Relaxed structures: P-43m Cu3TaS4(110) on F-43m ZnS(110)

1 cell of Cu3TaS4(110) on 2 of ZnS(110), with [001] along [001]; the film is strained by −1.4% and −1.4% in the plane and +1.2% along its normal. The learned potential PET-MAD placed the film on the substrate, for up to three pairs of terminations. DFT then relaxed up to 6 Å on each side of the interface, with the rest of the substrate held and the rest of the film rigid, and the same atoms of each slab alone.

The interface (15 Cu, 40 S, 5 Ta and 20 Zn atoms), relaxed in r2SCAN+rVV10:
80
Lattice="0 5.3705 0 -7.595 0 0 0 0 51.84" pbc="T T F"
S -3.799 4.121 6.671
S -0.002 4.121 6.671
Zn -5.699 3.067 7.237
Zn -1.902 3.067 7.237
Zn -7.593 5.366 8.612
Zn -3.796 5.366 8.612
S -5.695 1.343 8.713
S -1.898 1.343 8.713
Zn -5.695 2.696 10.62
Zn -1.898 2.696 10.62
S -7.594 4.047 10.57
S -3.796 4.047 10.57
Zn -3.798 0 12.49
Zn 0 0 12.49
S -5.696 1.343 12.49
S -1.899 1.343 12.49
Zn -5.696 2.685 14.389
Zn -1.899 2.685 14.389
S -3.798 4.028 14.389
S 0 4.028 14.389
Zn -3.798 0 16.288
Zn 0 0 16.288
S -5.696 1.343 16.288
S -1.899 1.343 16.288
Zn -5.696 2.685 18.186
Zn -1.899 2.685 18.186
S -3.798 4.028 18.186
S 0 4.028 18.186
Zn -7.593 0.006 20.066
Zn -3.804 0.012 20.074
S -5.7 1.355 20.093
S -1.899 1.352 20.091
Zn -5.667 2.651 22.049
Zn -1.934 2.709 22
S -7.591 4.007 21.965
S -3.812 4.046 21.976
Zn -7.508 0.319 23.477
Zn -3.892 0.112 23.784
S -1.897 1.346 23.881
S -5.697 1.471 24.013
Cu -2.353 2.449 25.715
S -3.857 4.144 25.785
Cu -4.092 0.106 27.742
S -5.976 1.444 27.715
Ta -4.145 2.795 27.656
S -2.239 1.458 27.755
Cu -6.028 2.71 29.636
S -4.155 4.084 29.579
Cu -2.272 2.769 29.665
S -0.34 4.082 29.7
Cu -0.341 0.073 31.595
S -6.05 1.44 31.591
S -2.223 1.427 31.594
Ta -0.339 2.762 31.59
Cu -6.029 2.731 33.54
Cu -2.23 2.734 33.541
S -0.328 4.074 33.491
S -4.126 4.076 33.592
Cu -4.138 0.073 35.493
S -6.021 1.427 35.492
S -2.252 1.44 35.49
Ta -4.136 2.762 35.489
Cu -6.027 2.734 37.439
Cu -2.232 2.731 37.439
S -4.126 4.074 37.389
S -0.328 4.076 37.49
Cu -0.341 0.073 39.391
S -6.05 1.44 39.388
S -2.223 1.427 39.39
Ta -0.339 2.762 39.387
Cu -2.29 2.782 41.29
S -0.344 4.078 41.277
Cu -6.055 2.669 41.368
S -4.188 4.056 41.43
S -2.187 1.442 43.165
Cu -4.061 0.077 43.267
S -5.966 1.397 43.294
Ta -4.143 2.763 43.346
Cu -2.011 2.991 44.734
S -3.811 4.168 45.185

The strained slab of P-43m Cu3TaS4(110) alone (15 Cu, 20 S and 5 Ta atoms), relaxed in r2SCAN+rVV10:
40
Lattice="0 5.3705 0 -7.595 0 0 0 0 33.6" pbc="T T F"
S -3.828 4.15 7.101
Cu -2.027 2.95 7.518
Cu -4.071 0.08 9.016
S -5.979 1.411 8.976
Ta -4.143 2.767 8.955
S -2.19 1.441 9.127
Cu -6.052 2.68 10.913
S -4.189 4.07 10.873
Cu -2.298 2.78 11
S -0.35 4.079 11.011
Cu -0.344 0.07 12.905
S -6.053 1.437 12.902
S -2.226 1.424 12.905
Ta -0.342 2.76 12.901
S -0.331 4.071 14.802
Cu -6.032 2.728 14.851
Cu -2.233 2.731 14.852
S -4.129 4.073 14.902
Cu -4.141 0.07 16.804
S -6.024 1.424 16.803
S -2.255 1.437 16.8
Ta -4.139 2.76 16.8
Cu -2.235 2.728 18.75
S -4.129 4.071 18.7
Cu -6.03 2.731 18.75
S -0.331 4.073 18.801
Cu -0.344 0.07 20.702
S -6.053 1.437 20.699
S -2.226 1.424 20.701
Ta -0.342 2.76 20.698
Cu -2.293 2.779 22.601
S -0.347 4.075 22.588
Cu -6.058 2.666 22.679
S -4.191 4.053 22.741
S -2.19 1.439 24.476
Cu -4.064 0.074 24.577
S -5.969 1.394 24.605
Ta -4.146 2.76 24.657
Cu -2.014 2.988 26.045
S -3.814 4.165 26.496
